Relaxed structures: Pmn21 AgCu2PS4(010) on I-42d CuAlS2(101)

2 cells of AgCu2PS4(010) on 3 of CuAlS2(101), with [101] along [1-3-1]; the film is strained by +4.4% and −4.8% in the plane and −0.2% along its normal. The learned potential PET-MAD placed the film on the substrate, for up to three pairs of terminations. DFT then relaxed up to 6 Å on each side of the interface, with the rest of the substrate held and the rest of the film rigid, and the same atoms of each slab alone.

The interface (12 Ag, 24 Al, 48 Cu, 12 P and 96 S atoms), relaxed in r2SCAN+rVV10:
192
Lattice="7.9158 5.8518 0 -7.9158 5.8518 0 0 0 50.4" pbc="T T F"
S 1.328 1.626 7.033
S -1.311 7.478 7.033
S 3.966 7.478 7.033
S -3.97 5.178 7.965
S 1.307 5.178 7.965
S 6.584 5.178 7.965
Al -3.052 3.203 8.191
Al 2.225 3.203 8.191
Al -0.414 9.055 8.191
Al 0.011 0.973 8.671
Al -2.628 6.825 8.671
Al 2.65 6.825 8.671
S -1.227 2.791 9.375
S -3.866 8.643 9.375
S 1.412 8.643 9.375
Cu -5.121 4.574 9.834
Cu 0.156 4.574 9.834
Cu 5.434 4.574 9.834
S -6.626 6.269 10.488
S -1.349 6.269 10.488
S 3.929 6.269 10.488
Cu -2.68 2.208 11.037
Cu 2.597 2.208 11.037
Cu -0.042 8.059 11.037
S -3.945 4.004 11.714
S 1.332 4.004 11.714
S -1.307 9.855 11.714
Al -2.639 5.755 12.262
Al 2.639 5.755 12.262
Al 0 11.607 12.262
S -1.285 1.663 12.851
S -3.923 7.515 12.851
S 1.354 7.515 12.851
Al 0 3.424 13.439
Al -2.639 9.276 13.439
Al 2.639 9.276 13.439
S -6.597 5.169 13.997
S -1.319 5.169 13.997
S 3.958 5.169 13.997
Cu -5.277 6.945 14.617
Cu 0 6.945 14.617
Cu 5.277 6.945 14.617
S 1.285 2.853 15.206
S -1.354 8.705 15.206
S 3.923 8.705 15.206
Cu -2.639 4.614 15.794
Cu 2.639 4.614 15.794
Cu 0 10.466 15.794
S -3.958 6.39 16.414
S 1.319 6.39 16.414
S 6.597 6.39 16.414
Al 0 2.283 16.972
Al -2.639 8.134 16.972
Al 2.639 8.134 16.972
S -1.285 4.043 17.561
S 3.993 4.043 17.561
S 1.354 9.895 17.561
Al -5.277 5.803 18.15
Al 0 5.803 18.15
Al 5.277 5.803 18.15
S 1.319 1.696 18.707
S -1.319 7.548 18.707
S 3.958 7.548 18.707
Cu -2.639 3.472 19.327
Cu 2.639 3.472 19.327
Cu 0 9.324 19.327
S -3.978 5.246 19.899
S 1.335 5.248 19.884
S 6.553 5.236 19.935
Cu 0.048 1.103 20.535
Cu -2.628 6.999 20.523
Cu 2.654 7.02 20.541
S -1.266 2.909 21.077
S -3.961 8.768 21.106
S 1.296 8.793 21.124
Al 0.086 4.63 21.647
Al -5.278 4.657 21.639
Al 5.242 4.674 21.694
S -1.131 6.45 22.168
S -6.53 6.412 22.331
S 3.963 6.429 22.341
Al -2.542 2.293 22.829
Al 2.72 2.303 22.913
Al 0.023 8.247 22.923
S -3.855 4.084 23.285
S 1.392 4.08 23.405
Cu -2.815 6.028 23.474
S -1.387 9.995 23.492
Cu -0.268 0.246 23.803
Cu 2.654 5.902 24.201
S -3.831 7.628 24.572
S 1.185 7.651 24.688
S -1.563 1.8 24.767
Cu 2.663 9.279 24.887
Cu -0.11 3.444 24.96
Cu 4.74 3.891 24.951
S 3.493 5.172 26.277
Cu -0.034 1.181 26.463
S -4.516 4.8 26.57
S 0.134 10.656 26.639
S -0.002 4.897 26.716
Cu 0.011 7.177 26.68
Cu -4.061 7.051 26.779
S 1.837 2.197 27.143
Cu 3.826 7.162 27.292
P 1.806 4.246 27.397
Ag 5.653 4.326 27.557
S -2.044 7.632 27.742
P 1.787 10.046 27.701
Ag -2.448 4.23 27.813
S 1.821 7.987 27.815
S -1.977 1.778 27.881
S 2.003 4.657 29.447
Ag -5.857 7.322 29.551
S -5.996 4.851 29.663
P -1.979 7.176 29.805
P 5.974 7.171 29.893
S 5.931 5.112 30.041
S -1.953 5.136 30.112
Ag 2.062 7.061 30.162
Cu -4.014 4.298 30.606
Cu 0.08 4.27 30.637
Cu 3.93 4.269 30.629
Cu -0.005 10.104 30.68
S -0.218 2.013 30.784
S -3.679 7.879 30.767
S -0.307 7.892 30.794
S 4.318 7.947 30.866
S 0.253 4.943 32.839
S -4.248 4.956 32.823
S 3.668 4.956 32.823
S 0.253 10.795 32.839
Cu -0.042 1.329 32.971
Cu -3.919 7.183 32.965
Cu -0.042 7.181 32.971
Cu 3.997 7.183 32.965
S 1.99 2.188 33.527
S 1.99 8.04 33.527
P 1.97 4.235 33.749
P 1.97 10.087 33.749
Ag -2.004 4.273 33.927
Ag -2.004 10.124 33.927
S -1.976 1.787 34.076
S -1.976 7.638 34.076
S -5.934 4.719 35.772
S 1.981 4.719 35.772
Ag -5.961 7.207 35.93
Ag 1.955 7.207 35.93
P -1.987 7.161 36.1
P 5.929 7.161 36.1
S -1.97 5.115 36.326
S 5.946 5.115 36.326
Cu -4.005 4.257 36.878
Cu 0.042 4.258 36.883
Cu 3.911 4.257 36.878
Cu 0.042 10.11 36.883
S -0.29 2.029 37.027
S -3.701 7.872 37.012
S -0.29 7.881 37.027
S 4.214 7.872 37.012
S -4.208 4.966 39.037
S 0.256 4.975 39.037
S 3.707 4.966 39.037
S 0.256 10.827 39.037
Cu -0.069 1.361 39.23
Cu -3.901 7.206 39.214
Cu -0.069 7.213 39.23
Cu 4.014 7.206 39.214
S 1.976 2.211 39.716
S 1.976 8.063 39.716
P 1.98 4.262 39.915
P 1.98 10.113 39.915
Ag -1.969 4.286 40.301
Ag -1.969 10.138 40.301
S -1.989 1.77 40.357
S -1.989 7.621 40.357
S -5.934 4.836 41.922
S 1.982 4.836 41.922
Ag 1.913 1.535 42.206
Ag 1.913 7.387 42.206
P -2.001 7.177 42.435
P 5.915 7.177 42.435
Cu -0.031 4.043 42.49
Cu -3.911 4.054 42.488
Cu 4.005 4.054 42.488
Cu -0.031 9.895 42.49
S -1.977 5.128 42.774
S 5.939 5.128 42.774
S -3.7 7.866 43.343
S 4.216 7.866 43.343
S -0.327 2.031 43.384
S -0.327 7.882 43.384

The strained slab of Pmn21 AgCu2PS4(010) alone (12 Ag, 24 Cu, 12 P and 48 S atoms), relaxed in r2SCAN+rVV10:
96
Lattice="7.9158 5.8518 0 -7.9158 5.8518 0 0 0 30.24" pbc="T T F"
S 0.48 5.005 6.646
S 0.473 10.857 6.655
S -4.026 4.893 6.921
S 3.894 4.899 6.911
S 2.022 2.224 7.314
S 2.017 8.076 7.326
Cu 0.091 1.148 7.592
Cu -4.006 7.002 7.59
Cu 0.086 6.992 7.593
Cu 3.91 7.007 7.587
P 2.115 4.284 7.671
P 2.109 10.136 7.68
Ag -1.494 4.369 8.035
Ag -1.519 10.218 8.021
S -1.951 1.881 8.155
S -1.953 7.728 8.157
S 1.976 4.703 9.747
S -5.943 4.71 9.753
Ag -5.924 7.237 9.776
Ag 1.991 7.228 9.781
P -1.968 7.185 10.169
P 5.949 7.185 10.167
S -2.002 5.139 10.409
S 5.916 5.14 10.404
Cu -4.038 4.272 10.881
Cu 0.042 4.269 10.858
Cu 3.882 4.275 10.88
Cu 0.041 10.119 10.861
S -3.697 7.892 11.046
S 4.218 7.891 11.045
S -0.232 2.026 11.05
S -0.231 7.877 11.05
S 0.255 4.941 13.083
S -4.246 4.954 13.067
S 3.669 4.954 13.067
S 0.255 10.793 13.083
Cu -0.041 1.327 13.216
Cu -3.917 7.181 13.209
Cu -0.041 7.179 13.216
Cu 3.999 7.181 13.209
S 1.992 2.187 13.771
S 1.992 8.038 13.771
P 1.972 4.233 13.993
P 1.972 10.085 13.993
Ag -2.002 4.271 14.171
Ag -2.002 10.123 14.171
S -1.974 1.785 14.32
S -1.974 7.637 14.32
S -5.933 4.717 16.016
S 1.983 4.717 16.016
Ag -5.959 7.205 16.174
Ag 1.957 7.205 16.174
P -1.985 7.159 16.344
P 5.931 7.159 16.344
S -1.968 5.113 16.57
S 5.948 5.113 16.57
Cu -4.003 4.256 17.122
Cu 0.044 4.256 17.127
Cu 3.913 4.256 17.122
Cu 0.044 10.108 17.127
S -0.288 2.027 17.271
S -3.7 7.871 17.256
S -0.288 7.879 17.271
S 4.216 7.871 17.256
S -4.207 4.965 19.281
S 0.257 4.974 19.281
S 3.709 4.965 19.281
S 0.257 10.826 19.281
Cu -0.068 1.36 19.474
Cu -3.9 7.205 19.458
Cu -0.068 7.212 19.474
Cu 4.016 7.205 19.458
S 1.978 2.209 19.96
S 1.978 8.061 19.96
P 1.982 4.26 20.159
P 1.982 10.112 20.159
Ag -1.967 4.285 20.545
Ag -1.967 10.136 20.545
S -1.987 1.768 20.601
S -1.987 7.62 20.601
S -5.932 4.835 22.166
S 1.984 4.835 22.166
Ag 1.915 1.533 22.45
Ag 1.915 7.385 22.45
Cu -0.029 4.041 22.734
Cu -3.909 4.053 22.732
Cu 4.007 4.053 22.732
P -1.999 7.176 22.679
P 5.917 7.176 22.679
Cu -0.029 9.893 22.734
S -1.975 5.126 23.018
S 5.941 5.126 23.018
S -0.325 2.029 23.628
S -3.698 7.865 23.588
S -0.325 7.881 23.628
S 4.218 7.865 23.588

The interface (12 Ag, 24 Al, 48 Cu, 12 P and 96 S atoms), relaxed in r2SCAN+rVV10:
192
Lattice="7.9158 5.8518 0 -7.9158 5.8518 0 0 0 50.4" pbc="T T F"
S -1.652 3.98 6.94
S 3.625 3.98 6.94
S 0.986 9.832 6.94
Cu -0.097 2.683 7.55
Cu -2.736 8.535 7.55
Cu 2.542 8.535 7.55
Cu -5.603 5.254 8.178
Cu -0.326 5.254 8.178
Cu 4.951 5.254 8.178
S 1.429 1.525 8.479
S -1.209 7.377 8.479
S 4.068 7.377 8.479
Al -2.554 3.387 8.883
Al 2.724 3.387 8.883
Al 0.085 9.239 8.883
S -3.888 5.112 9.597
S 1.389 5.112 9.597
S 6.666 5.112 9.597
Al -0.009 1.062 10.178
Al -2.648 6.914 10.178
Al 2.629 6.914 10.178
S -1.331 2.801 10.736
S -3.969 8.653 10.736
S 1.308 8.653 10.736
Cu -5.279 4.571 11.339
Cu -0.001 4.571 11.339
Cu 5.276 4.571 11.339
S -6.631 6.326 11.934
S -1.354 6.326 11.934
S 3.923 6.326 11.934
Cu -2.639 2.234 12.523
Cu 2.639 2.234 12.523
Cu 0 8.086 12.523
S -3.958 4.01 13.143
S 1.319 4.01 13.143
S -1.319 9.862 13.143
Al -2.639 5.755 13.701
Al 2.639 5.755 13.701
Al 0 11.607 13.701
S -1.285 1.663 14.29
S -3.923 7.515 14.29
S 1.354 7.515 14.29
Al 0 3.424 14.878
Al -2.639 9.276 14.878
Al 2.639 9.276 14.878
S -6.597 5.169 15.436
S -1.319 5.169 15.436
S 3.958 5.169 15.436
Cu -5.277 6.945 16.056
Cu 0 6.945 16.056
Cu 5.277 6.945 16.056
S 1.285 2.853 16.645
S -1.354 8.705 16.645
S 3.923 8.705 16.645
Cu -2.639 4.614 17.233
Cu 2.639 4.614 17.233
Cu 0 10.466 17.233
S -3.958 6.39 17.853
S 1.319 6.39 17.853
S 6.597 6.39 17.853
Al 0 2.283 18.411
Al -2.639 8.134 18.411
Al 2.639 8.134 18.411
S -1.285 4.043 19
S 3.993 4.043 19
S 1.354 9.895 19
Al -5.281 5.818 19.581
Al 0.019 5.783 19.595
Al 5.273 5.812 19.571
S -1.304 7.543 20.141
S 3.999 7.58 20.131
S 1.314 1.705 20.163
Cu 2.707 3.427 20.816
Cu -2.586 3.493 20.834
Cu -0.012 9.326 20.815
S 1.311 5.187 21.348
S -3.95 5.297 21.317
S 6.557 5.259 21.328
Cu 2.731 6.891 21.896
Cu -0.019 1.172 21.966
Cu -2.561 7.043 22.009
S 1.484 8.749 22.429
S -1.331 2.923 22.69
S -3.912 8.784 22.665
Al -5.298 4.784 23.052
Al 5.262 4.789 23.131
Al 0.05 4.68 23.155
Al -0.352 8.368 23.559
S -1.254 6.389 23.775
S 3.93 6.434 23.77
S -6.613 6.457 23.752
Al -2.826 2.404 24.339
Al 2.559 2.355 24.318
S -1.128 10.084 24.661
S -4.004 4.267 24.751
S 1.324 4.113 24.925
S -1.836 1.67 26.461
S -4.951 7.324 26.518
Cu 2.482 5.21 26.645
Cu -5.184 5.052 26.687
Cu 6.523 5.265 26.745
S -1.595 7.359 26.838
S 2.729 7.448 26.817
S 4.478 4.329 27.256
Ag 0.568 2.154 27.441
Cu -1.487 5.276 27.585
P -3.298 8.15 27.566
P 4.422 8.095 27.725
S 0.639 10.657 27.768
S -3.423 4.289 27.857
Ag 0.543 8.173 27.945
S 0.619 4.667 28.028
S -3.463 7.75 29.62
Ag 4.699 5.004 29.687
S 4.613 7.476 29.693
P 0.668 11.077 29.844
S 0.613 1.432 29.994
P 0.668 5.198 30.017
Ag -3.163 5.338 30.15
S 0.616 7.24 30.302
Cu -1.383 2.212 30.718
Cu -1.468 8.086 30.693
Cu 2.682 8.136 30.729
Cu 2.52 2.292 30.777
S -5.561 4.521 30.837
S -1.001 10.333 30.842
S 2.398 4.529 30.895
S -0.99 4.409 30.978
S -1.637 1.573 32.909
S -5.051 7.438 32.925
S -1.637 7.425 32.909
S 2.864 7.438 32.925
Cu -5.347 5.2 33.058
Cu -1.308 5.198 33.051
Cu 2.569 5.2 33.058
Cu 6.608 5.198 33.051
S -3.315 4.341 33.613
S 4.601 4.341 33.613
P -3.335 8.146 33.836
P 4.581 8.146 33.836
Ag 0.607 2.256 34.014
Ag 0.607 8.108 34.014
S 0.635 4.742 34.162
S 0.635 10.594 34.162
S -3.323 7.662 35.859
S 4.593 7.662 35.859
Ag -3.35 5.174 36.017
Ag 4.566 5.174 36.017
P 0.624 5.22 36.186
P 0.625 11.072 36.186
S 0.641 1.414 36.412
S 0.641 7.266 36.412
Cu -1.394 2.272 36.964
Cu 2.653 2.271 36.97
Cu -1.394 8.123 36.964
Cu 2.653 8.123 36.97
S -5.595 4.5 37.113
S -1.09 4.508 37.099
S 2.321 4.5 37.113
S -1.09 10.36 37.099
S -1.597 1.562 39.123
S -5.049 7.405 39.123
S -1.597 7.414 39.123
S 2.867 7.405 39.123
Cu -5.374 5.168 39.316
Cu -1.291 5.175 39.3
Cu 2.542 5.168 39.316
Cu 6.625 5.175 39.3
S -3.329 4.318 39.803
S 4.587 4.318 39.803
P -3.324 8.119 40.001
P 4.591 8.119 40.001
Ag 0.642 2.243 40.387
S 0.622 4.759 40.443
Ag 0.642 8.094 40.387
S 0.622 10.611 40.443
S -3.323 7.544 42.008
S 4.593 7.544 42.008
Ag -3.392 4.994 42.292
Ag 4.524 4.994 42.292
P 0.61 5.204 42.521
P 0.61 11.055 42.521
Cu -1.3 2.475 42.575
Cu 2.58 2.486 42.576
Cu -1.3 8.326 42.575
Cu 2.58 8.338 42.576
S 0.634 1.401 42.861
S 0.634 7.253 42.861
S -1.089 4.514 43.43
S -1.089 10.366 43.43
S -5.632 4.498 43.47
S 2.284 4.498 43.47
